Relaxed point defects in Ca2Pt6Ge (C2/m)

Each is one defect in a periodic cell, named by the atoms that it adds and removes. Nearby atoms may have rearranged, and its site needn't be the most stable one. Unless it was free, the lattice is the bulk crystal's, which may come from another functional.

One interstitial H atom (Ca16Ge8HPt48), relaxed in r2SCAN with the lattice free:
73
Lattice="0 -11.1309 0 8.1034 5.5654 6.0562 5.0645 22.2617 18.2113" pbc="T T T"
Pt 0.848 -6.998 1.887
Pt 0.848 -4.136 1.887
Pt 0.843 -1.434 1.881
Pt 0.843 1.431 1.881
Pt 2.445 -4.216 4.179
Pt 4.88 -2.797 4.176
Pt 2.441 -1.357 4.172
Pt 2.441 1.354 4.172
Pt 4.88 2.793 4.176
Pt 2.445 4.213 4.179
Ca 4.891 -5.567 5.219
Ca 4.891 -0.002 5.206
Ge 8.092 -5.567 6.047
Ge 3.287 -2.781 6.065
Ge 8.103 -0.002 6.069
Ge 3.287 2.778 6.065
Ca 6.505 -2.783 6.902
Ca 6.505 2.779 6.902
Pt 4.145 -1.354 7.947
Pt 4.145 1.351 7.947
Pt 6.513 5.564 7.942
Pt 6.511 -0.002 7.952
Pt 4.145 4.209 7.951
Pt 4.145 6.919 7.951
Pt 8.174 -0.002 10.232
Pt 5.735 1.424 10.244
Pt 3.363 2.774 10.243
Pt 5.751 4.126 10.234
Pt 8.177 5.564 10.232
Pt 5.751 7.002 10.234
Pt 3.363 8.354 10.243
Pt 5.735 9.703 10.244
Ca 3.403 5.564 11.168
Ca 8.188 2.778 11.28
Ca 8.188 8.35 11.28
Ca 3.371 11.129 11.289
Ge 6.591 5.564 12.122
Ge 6.594 11.129 12.13
Ca 9.801 5.564 12.963
Ca 5.004 8.353 12.962
Ca 9.803 11.129 12.969
Ca 5.004 13.905 12.962
Pt 7.438 6.993 14.013
Pt 9.809 8.345 14.015
Pt 7.443 9.7 14.016
Pt 5.005 11.129 14.023
Pt 7.443 12.558 14.016
Pt 9.809 13.913 14.015
Pt 7.438 15.265 14.013
Pt 5.02 16.694 14.026
Pt 9.023 9.774 16.317
Pt 6.653 11.129 16.311
Pt 9.023 12.484 16.317
Pt 9.019 15.345 16.301
Pt 6.65 16.694 16.322
Pt 9.019 18.044 16.301
Ca 6.66 13.912 17.354
Ca 6.66 19.477 17.354
Ge 9.864 13.947 18.184
Ge 9.864 19.442 18.184
Ca 8.272 16.694 19.05
Ca 8.216 22.26 19.038
H 10.462 11.129 19.255
Pt 10.75 12.56 20.117
Pt 8.281 13.919 20.088
Pt 10.735 15.348 20.081
Pt 10.735 18.041 20.081
Pt 8.281 19.47 20.088
Pt 10.75 20.829 20.117
Pt 12.318 15.266 22.373
Pt 12.318 18.123 22.373
Pt 12.329 20.833 22.384
Pt 12.329 23.687 22.384
